Relaxed structures from a DFT study of interstitial W at the Frank partial of interstitial type in Si (Fd-3m)

They can include metastable forms and reference structures, such as a clean host or a free molecule. Learned potentials proposed many of the starting structures, and made any amorphous part.

The defect in the dipole's cell (Si624W), relaxed in r2SCAN:
625
Lattice="20.0514 -20.3168 -0.0005 20.2121 20.3168 -0.0013 0 0 15.3992" pbc="T T T"
Si 25.354 -12.411 0.016
Si 25.367 -10.072 0.047
Si 18.65 -9.758 0.018
Si 14.131 -9.137 0.008
Si 20.897 -9.019 0.034
Si 14.142 -6.75 0.043
Si 23.339 5.925 0.04
Si 18.803 9.02 0.03
Si 21.05 9.774 0.007
Si 14.334 12.395 0.021
Si 27.653 -9.555 0.087
Si 27.648 -7.18 0.091
Si 20.918 -6.67 0.068
Si 29.927 -6.665 0.072
Si 23.195 -5.997 0.082
Si 16.378 -5.888 0.063
Si 29.961 -4.306 0.056
Si 23.234 -3.626 0.114
Si 16.391 -3.51 0.11
Si 25.517 -2.94 0.124
Si 11.801 -2.803 0.118
Si 18.67 -2.734 0.113
Si 21.05 2.753 0.099
Si 23.327 3.539 0.081
Si 16.462 3.601 0.124
Si 16.504 5.977 0.087
Si 9.781 6.548 0.122
Si 18.783 6.668 0.063
Si 12.049 7.122 0.106
Si 12.046 9.499 0.085
Si 14.325 10.049 0.051
Si 25.416 -0.527 0.201
Si 18.721 -0.363 0.174
Si 20.998 0.38 0.165
Si 14.174 2.889 0.156
Si 27.984 2.958 0.159
Si 9.759 4.155 0.171
Si 27.663 0.134 0.252
Si 14.18 0.472 0.27
Si 11.915 -0.292 0.424
Si 8.284 -1.331 1.476
Si 5.995 -1.131 1.605
Si 33.64 -1.133 1.707
Si 5.938 1.129 1.662
Si 33.712 1.13 1.687
Si 22.059 18.354 1.747
Si 19.718 -19.146 1.775
Si 6.378 -4.752 1.844
Si 8.499 -3.623 1.843
Si 35.774 -1.941 1.774
Si 3.826 1.954 1.753
Si 37.782 1.985 1.771
Si 22.118 16.013 1.841
Si 19.908 19.16 1.773
Si 24.112 -16.065 1.877
Si 17.555 -15.989 1.858
Si 19.751 -15.204 1.869
Si 26.441 -13.262 1.941
Si 13.109 -13.141 1.882
Si 19.752 -12.873 1.905
Si 15.29 -12.197 1.9
Si 21.987 -12.152 1.921
Si 15.288 -9.844 1.931
Si 10.816 -9.535 1.895
Si 17.515 -9.003 1.948
Si 10.857 -7.164 1.889
Si 33.316 -4.73 1.907
Si 35.61 -4.249 1.88
W 29.095 1.087 1.939
Si 31.481 1.499 1.852
Si 26.692 3.81 1.941
Si 31.238 3.825 1.896
Si 6.358 4.732 1.9
Si 33.37 4.858 1.86
Si 26.694 6.193 1.919
Si 28.851 7.29 1.892
Si 22.201 9.038 1.935
Si 28.887 9.652 1.887
Si 24.426 9.903 1.913
Si 17.702 12.155 1.919
Si 24.428 12.26 1.884
Si 19.935 12.886 1.897
Si 26.61 13.241 1.866
Si 13.247 13.255 1.945
Si 19.925 15.218 1.862
Si 28.743 -10.462 2.018
Si 22.008 -9.818 1.957
Si 24.285 -9.203 1.975
Si 31.007 -7.538 2.016
Si 24.306 -6.844 2.003
Si 17.529 -6.643 1.984
Si 26.589 -6.242 2.021
Si 12.983 -6.013 1.971
Si 19.791 -5.877 1.998
Si 26.628 -3.84 2.045
Si 12.971 -3.581 2.033
Si 19.826 -3.512 2.033
Si 28.978 -3.464 2.042
Si 22.116 -2.787 2.044
Si 15.235 -2.73 2.042
Si 24.499 2.777 2.001
Si 19.901 3.53 2.026
Si 19.928 5.895 1.99
Si 13.116 6.194 2.036
Si 22.19 6.675 1.968
Si 15.395 6.821 2.01
Si 8.696 7.479 2.033
Si 15.414 9.185 1.978
Si 17.688 9.818 1.953
Si 10.962 10.409 2.014
Si 22.149 -0.404 2.096
Si 17.582 0.424 2.107
Si 24.421 0.362 2.134
Si 17.61 2.799 2.051
Si 10.794 3.15 2.131
Si 13.076 3.79 2.072
Si 15.313 -0.337 2.167
Si 10.871 0.716 2.426
Si 29.072 -1.223 2.609
Si 8.813 -0.064 3.339
Si 5.013 -1.918 3.552
Si 7.136 1.596 3.583
Si 34.646 1.96 3.637
Si 28.037 2.944 3.649
Si 20.735 -18.343 3.704
Si 32.484 -1.555 3.661
Si 2.854 -1.156 3.662
Si 36.795 -1.14 3.695
Si 30.846 0.168 3.697
Si 2.822 1.156 3.678
Si 36.794 1.175 3.698
Si 18.887 18.357 3.7
Si 20.824 -16.002 3.79
Si 23.042 -15.269 3.805
Si 16.477 -15.215 3.794
Si 23.076 -12.956 3.844
Si 16.438 -12.892 3.825
Si 18.65 -12.094 3.836
Si 11.975 -10.172 3.824
Si 7.57 -7.673 3.801
Si 9.708 -6.518 3.807
Si 5.172 -4.205 3.761
Si 9.724 -4.132 3.792
Si 32.245 -3.871 3.838
Si 7.442 3.878 3.822
Si 34.521 4.257 3.787
Si 30.002 4.361 3.788
Si 30.026 6.704 3.823
Si 32.161 7.798 3.81
Si 27.741 10.284 3.821
Si 21.049 12.115 3.825
Si 23.259 12.929 3.807
Si 16.61 12.958 3.843
Si 16.633 15.273 3.808
Si 23.217 15.25 3.771
Si 18.847 16.013 3.783
Si 25.356 -12.406 3.867
Si 25.372 -10.065 3.9
Si 18.654 -9.754 3.87
Si 27.658 -9.545 3.939
Si 14.135 -9.13 3.86
Si 20.902 -9.013 3.885
Si 14.145 -6.746 3.894
Si 20.927 -6.664 3.918
Si 23.206 -5.987 3.931
Si 16.38 -5.885 3.913
Si 23.345 3.535 3.929
Si 23.346 5.92 3.894
Si 16.505 5.978 3.937
Si 18.784 6.669 3.913
Si 25.569 6.828 3.88
Si 18.803 9.021 3.88
Si 25.581 9.214 3.853
Si 12.045 9.501 3.94
Si 21.051 9.774 3.859
Si 14.325 10.049 3.902
Si 14.333 12.395 3.87
Si 27.659 -7.167 3.951
Si 29.939 -6.645 3.979
Si 29.957 -4.278 4.031
Si 23.258 -3.615 3.958
Si 16.393 -3.508 3.959
Si 25.546 -2.917 3.977
Si 11.801 -2.803 3.969
Si 18.673 -2.733 3.962
Si 25.605 -0.511 4.033
Si 18.727 -0.362 4.023
Si 21.006 0.379 4.012
Si 21.062 2.753 3.951
Si 14.175 2.89 4.006
Si 16.463 3.602 3.974
Si 9.758 4.154 4.022
Si 9.78 6.548 3.974
Si 12.047 7.124 3.958
Si 27.956 0.028 4.139
Si 14.179 0.471 4.119
Si 11.914 -0.293 4.273
Si 8.278 -1.331 5.327
Si 5.988 -1.13 5.457
Si 5.932 1.129 5.514
Si 19.728 -19.146 5.631
Si 35.811 -1.941 5.63
Si 33.702 -1.098 5.59
Si 33.692 1.167 5.558
Si 31.42 1.424 5.579
Si 3.818 1.954 5.607
Si 37.796 1.985 5.633
Si 22.056 18.354 5.596
Si 19.905 19.16 5.623
Si 24.111 -16.066 5.728
Si 17.561 -15.988 5.713
Si 19.756 -15.201 5.722
Si 13.093 -13.172 5.734
Si 10.812 -9.546 5.749
Si 10.856 -7.172 5.742
Si 6.376 -4.75 5.696
Si 35.618 -4.246 5.734
Si 8.497 -3.622 5.694
Si 26.846 3.528 5.72
Si 31.172 3.733 5.702
Si 33.308 4.82 5.711
Si 24.426 12.264 5.74
Si 19.935 12.886 5.747
Si 26.608 13.244 5.721
Si 19.926 15.218 5.712
Si 22.119 16.012 5.691
Si 26.441 -13.262 5.791
Si 19.757 -12.87 5.757
Si 15.276 -12.21 5.753
Si 21.991 -12.147 5.772
Si 15.282 -9.854 5.782
Si 22.015 -9.812 5.807
Si 24.291 -9.19 5.826
Si 17.511 -9.008 5.798
Si 17.528 -6.647 5.834
Si 12.982 -6.017 5.822
Si 19.791 -5.878 5.846
Si 33.327 -4.734 5.762
Si 24.545 2.735 5.827
Si 6.357 4.732 5.75
Si 19.93 5.894 5.839
Si 26.765 6.009 5.759
Si 22.193 6.671 5.817
Si 28.841 7.262 5.751
Si 22.201 9.036 5.786
Si 15.415 9.185 5.828
Si 28.883 9.632 5.75
Si 17.689 9.817 5.804
Si 24.423 9.909 5.772
Si 17.703 12.154 5.77
Si 13.253 13.252 5.797
Si 28.744 -10.459 5.869
Si 31.014 -7.546 5.89
Si 24.316 -6.827 5.854
Si 26.598 -6.214 5.875
Si 26.642 -3.804 5.901
Si 12.97 -3.584 5.883
Si 19.829 -3.514 5.88
Si 22.122 -2.792 5.885
Si 15.234 -2.732 5.891
Si 22.18 -0.415 5.922
Si 24.469 0.337 5.941
Si 17.612 2.799 5.899
Si 19.903 3.53 5.872
Si 13.077 3.79 5.922
Si 13.117 6.194 5.886
Si 15.396 6.821 5.86
Si 8.695 7.481 5.883
Si 10.965 10.403 5.875
Si 28.925 -3.181 5.957
Si 15.312 -0.339 6.015
Si 17.58 0.423 5.953
Si 10.795 3.15 5.98
Si 28.894 -0.748 6.249
Si 10.871 0.715 6.275
Si 8.815 -0.063 7.187
Si 5.003 -1.916 7.405
Si 30.849 0.086 7.364
Si 7.138 1.597 7.431
Si 32.522 -1.58 7.521
Si 2.843 -1.154 7.517
Si 2.815 1.157 7.536
Si 34.653 1.956 7.498
Si 20.726 -18.344 7.567
Si 20.824 -16.002 7.643
Si 16.463 -15.217 7.639
Si 5.169 -4.203 7.612
Si 9.724 -4.134 7.641
Si 36.809 -1.138 7.56
Si 36.8 1.176 7.557
Si 34.504 4.251 7.63
Si 23.215 15.253 7.624
Si 18.849 16.014 7.635
Si 18.897 18.358 7.558
Si 23.043 -15.268 7.657
Si 23.077 -12.955 7.694
Si 16.436 -12.895 7.673
Si 25.357 -12.402 7.717
Si 18.648 -12.094 7.685
Si 11.959 -10.21 7.674
Si 25.375 -10.06 7.749
Si 18.654 -9.753 7.72
Si 14.121 -9.15 7.709
Si 20.903 -9.01 7.734
Si 14.139 -6.76 7.743
Si 9.706 -6.521 7.657
Si 32.247 -3.877 7.686
Si 7.443 3.878 7.671
Si 29.965 4.203 7.657
Si 23.356 5.904 7.734
Si 29.988 6.592 7.665
Si 25.597 6.763 7.692
Si 32.127 7.744 7.66
Si 18.804 9.02 7.731
Si 25.594 9.171 7.68
Si 21.051 9.772 7.709
Si 27.738 10.277 7.672
Si 21.047 12.115 7.676
Si 14.337 12.394 7.722
Si 27.78 12.639 7.65
Si 23.257 12.932 7.66
Si 16.613 12.958 7.694
Si 16.637 15.273 7.661
Si 27.66 -9.537 7.788
Si 27.658 -7.156 7.798
Si 20.93 -6.659 7.767
Si 29.925 -6.59 7.813
Si 23.209 -5.975 7.781
Si 16.375 -5.892 7.762
Si 29.94 -4.197 7.848
Si 23.256 -3.599 7.811
Si 16.391 -3.513 7.807
Si 25.544 -2.892 7.83
Si 11.8 -2.805 7.818
Si 18.672 -2.736 7.808
Si 21.016 0.374 7.839
Si 21.075 2.748 7.788
Si 27.919 2.815 7.752
Si 23.367 3.52 7.757
Si 16.465 3.601 7.823
Si 16.506 5.977 7.787
Si 9.781 6.548 7.823
Si 18.786 6.668 7.763
Si 12.049 7.119 7.809
Si 12.048 9.495 7.793
Si 14.326 10.049 7.752
Si 25.549 -0.468 7.924
Si 18.732 -0.364 7.86
Si 14.177 2.888 7.854
Si 9.758 4.154 7.871
Si 14.178 0.47 7.967
Si 11.914 -0.294 8.122
Si 27.816 0.291 8.067
Si 8.281 -1.331 9.174
Si 5.992 -1.129 9.303
Si 31.356 1.36 9.331
Si 5.937 1.13 9.363
Si 33.645 1.158 9.39
Si 19.708 -19.144 9.495
Si 6.376 -4.751 9.545
Si 8.497 -3.622 9.542
Si 35.815 -1.941 9.493
Si 33.708 -1.105 9.452
Si 3.825 1.955 9.456
Si 37.77 1.981 9.505
Si 22.115 16.019 9.541
Si 22.045 18.359 9.455
Si 19.89 19.161 9.491
Si 24.114 -16.065 9.577
Si 17.549 -15.992 9.561
Si 19.746 -15.204 9.57
Si 26.442 -13.261 9.64
Si 13.083 -13.189 9.582
Si 19.753 -12.873 9.606
Si 15.267 -12.22 9.6
Si 21.988 -12.149 9.621
Si 15.277 -9.863 9.63
Si 10.81 -9.555 9.596
Si 17.505 -9.013 9.647
Si 10.856 -7.178 9.589
Si 33.326 -4.737 9.61
Si 35.617 -4.246 9.584
Si 31.187 3.675 9.56
Si 6.36 4.733 9.599
Si 33.305 4.802 9.564
Si 26.732 6.046 9.643
Si 28.842 7.234 9.598
Si 22.205 9.027 9.632
Si 28.887 9.614 9.593
Si 24.435 9.882 9.606
Si 17.702 12.155 9.622
Si 24.432 12.246 9.579
Si 19.933 12.888 9.598
Si 26.607 13.242 9.568
Si 13.251 13.252 9.647
Si 19.925 15.22 9.564
Si 28.744 -10.458 9.716
Si 22.012 -9.814 9.656
Si 24.288 -9.192 9.674
Si 31.006 -7.527 9.718
Si 24.31 -6.829 9.703
Si 17.523 -6.653 9.682
Si 26.591 -6.217 9.723
Si 12.981 -6.021 9.67
Si 19.785 -5.883 9.694
Si 26.627 -3.809 9.746
Si 12.971 -3.586 9.731
Si 19.818 -3.519 9.73
Si 22.106 -2.793 9.737
Si 15.235 -2.733 9.739
Si 24.486 2.744 9.71
Si 17.619 2.797 9.746
Si 19.915 3.525 9.717
Si 26.745 3.602 9.679
Si 19.935 5.89 9.686
Si 13.118 6.188 9.734
Si 22.201 6.662 9.661
Si 15.395 6.821 9.709
Si 8.696 7.481 9.732
Si 15.415 9.186 9.678
Si 17.688 9.818 9.653
Si 10.962 10.415 9.714
Si 28.907 -3.174 9.795
Si 22.127 -0.415 9.781
Si 24.389 0.346 9.81
Si 17.584 0.421 9.795
Si 10.795 3.149 9.829
Si 13.078 3.786 9.77
Si 15.314 -0.339 9.86
Si 28.829 -0.727 10.069
Si 10.873 0.715 10.124
Si 8.816 -0.064 11.035
Si 30.795 0.086 11.189
Si 5.012 -1.915 11.251
Si 7.141 1.597 11.28
Si 20.737 -18.343 11.412
Si 32.482 -1.574 11.363
Si 2.854 -1.154 11.364
Si 36.771 -1.14 11.439
Si 2.824 1.157 11.383
Si 36.732 1.174 11.418
Si 34.562 1.937 11.364
Si 18.869 18.361 11.426
Si 20.825 -16.002 11.488
Si 23.043 -15.268 11.503
Si 16.457 -15.225 11.49
Si 23.076 -12.956 11.542
Si 16.429 -12.902 11.521
Si 18.642 -12.099 11.533
Si 11.958 -10.212 11.522
Si 9.707 -6.522 11.503
Si 5.17 -4.202 11.459
Si 9.724 -4.134 11.488
Si 32.241 -3.876 11.53
Si 7.444 3.878 11.521
Si 29.966 4.184 11.502
Si 34.497 4.238 11.485
Si 29.993 6.579 11.514
Si 32.125 7.742 11.507
Si 25.588 9.186 11.541
Si 27.741 10.273 11.515
Si 21.048 12.114 11.522
Si 27.782 12.636 11.494
Si 23.257 12.932 11.495
Si 16.61 12.96 11.546
Si 16.634 15.276 11.512
Si 23.215 15.252 11.465
Si 18.846 16.016 11.487
Si 25.357 -12.405 11.565
Si 25.371 -10.064 11.596
Si 18.649 -9.759 11.568
Si 27.657 -9.544 11.636
Si 14.12 -9.152 11.557
Si 20.898 -9.016 11.583
Si 27.651 -7.165 11.642
Si 14.137 -6.761 11.592
Si 20.921 -6.665 11.616
Si 29.92 -6.604 11.647
Si 23.199 -5.985 11.63
Si 16.373 -5.894 11.611
Si 27.904 2.817 11.626
Si 23.345 3.528 11.64
Si 23.346 5.911 11.597
Si 16.506 5.976 11.634
Si 18.786 6.666 11.608
Si 25.582 6.787 11.572
Si 18.804 9.018 11.577
Si 12.048 9.492 11.63
Si 21.051 9.771 11.552
Si 14.325 10.05 11.602
Si 14.334 12.396 11.574
Si 29.935 -4.215 11.671
Si 23.238 -3.609 11.66
Si 16.387 -3.515 11.658
Si 25.521 -2.908 11.674
Si 11.802 -2.805 11.666
Si 18.666 -2.738 11.66
Si 18.712 -0.366 11.715
Si 20.983 0.376 11.699
Si 21.059 2.749 11.654
Si 14.177 2.888 11.703
Si 16.466 3.6 11.669
Si 9.759 4.154 11.72
Si 9.781 6.547 11.671
Si 12.05 7.117 11.652
Si 25.485 -0.486 11.761
Si 14.183 0.47 11.816
Si 27.728 0.276 11.869
Si 11.917 -0.294 11.971
Si 8.283 -1.33 13.023
Si 5.995 -1.13 13.154
Si 5.94 1.13 13.213
Si 19.715 -19.147 13.331
Si 33.59 -1.102 13.346
Si 33.524 1.158 13.267
Si 31.207 1.328 13.268
Si 3.828 1.954 13.305
Si 37.778 1.981 13.329
Si 22.06 18.352 13.299
Si 19.91 19.159 13.331
Si 24.112 -16.065 13.426
Si 17.559 -15.993 13.404
Si 19.753 -15.205 13.416
Si 13.083 -13.185 13.429
Si 15.268 -12.219 13.447
Si 10.813 -9.549 13.444
Si 10.856 -7.173 13.437
Si 6.377 -4.748 13.391
Si 35.609 -4.239 13.432
Si 8.499 -3.622 13.39
Si 35.727 -1.925 13.363
Si 31.175 3.669 13.416
Si 6.358 4.731 13.449
Si 33.298 4.803 13.411
Si 28.851 7.243 13.445
Si 28.889 9.62 13.438
Si 24.415 9.92 13.446
Si 24.423 12.272 13.423
Si 19.936 12.885 13.446
Si 26.607 13.247 13.411
Si 19.925 15.217 13.412
Si 22.119 16.01 13.389
Si 26.441 -13.263 13.489
Si 19.752 -12.875 13.453
Si 21.986 -12.153 13.47
Si 15.277 -9.861 13.479
Si 22.006 -9.82 13.505
Si 24.281 -9.204 13.523
Si 17.505 -9.014 13.496
Si 31.01 -7.557 13.545
Si 17.522 -6.653 13.532
Si 12.982 -6.018 13.519
Si 19.783 -5.885 13.545
Si 33.321 -4.727 13.461
Si 19.925 5.894 13.537
Si 26.741 6.05 13.505
Si 22.186 6.674 13.513
Si 22.197 9.038 13.481
Si 15.415 9.184 13.527
Si 17.689 9.816 13.502
Si 17.703 12.153 13.469
Si 13.246 13.257 13.498
Si 28.742 -10.464 13.564
Si 24.296 -6.844 13.551
Si 26.576 -6.244 13.57
Si 26.6 -3.843 13.586
Si 12.97 -3.585 13.581
Si 19.816 -3.521 13.581
Si 28.881 -3.244 13.605
Si 22.102 -2.797 13.591
Si 15.234 -2.732 13.591
Si 22.105 -0.417 13.631
Si 24.501 2.741 13.578
Si 17.607 2.798 13.598
Si 19.895 3.53 13.572
Si 26.781 3.595 13.571
Si 13.079 3.789 13.62
Si 13.117 6.193 13.583
Si 15.396 6.82 13.558
Si 8.695 7.478 13.581
Si 10.964 10.395 13.552
Si 15.311 -0.339 13.715
Si 24.358 0.34 13.654
Si 17.579 0.422 13.655
Si 10.796 3.15 13.679
Si 28.713 -0.822 13.801
Si 10.875 0.715 13.973
Si 8.818 -0.065 14.886
Si 5.015 -1.918 15.102
Si 7.143 1.596 15.131
Si 32.301 -1.515 15.248
Si 2.857 -1.156 15.212
Si 30.474 0.105 15.184
Si 2.823 1.155 15.228
Si 36.761 1.175 15.242
Si 34.601 1.958 15.153
Si 20.736 -18.344 15.254
Si 20.823 -16.003 15.339
Si 16.474 -15.218 15.332
Si 7.57 -7.67 15.341
Si 5.173 -4.205 15.309
Si 9.725 -4.131 15.338
Si 36.794 -1.14 15.257
Si 34.517 4.255 15.319
Si 23.217 15.25 15.32
Si 18.846 16.013 15.334
Si 18.887 18.357 15.256
Si 23.041 -15.27 15.355
Si 23.073 -12.959 15.392
Si 16.434 -12.896 15.368
Si 18.646 -12.097 15.382
Si 11.971 -10.183 15.372
Si 9.708 -6.516 15.351
Si 32.24 -3.853 15.38
Si 7.444 3.878 15.371
Si 30.02 4.286 15.362
Si 30.028 6.652 15.368
Si 25.553 6.856 15.385
Si 32.153 7.782 15.356
Si 25.572 9.233 15.368
Si 27.74 10.289 15.357
Si 21.049 12.115 15.374
Si 23.259 12.929 15.354
Si 16.61 12.958 15.392
Si 16.631 15.274 15.356
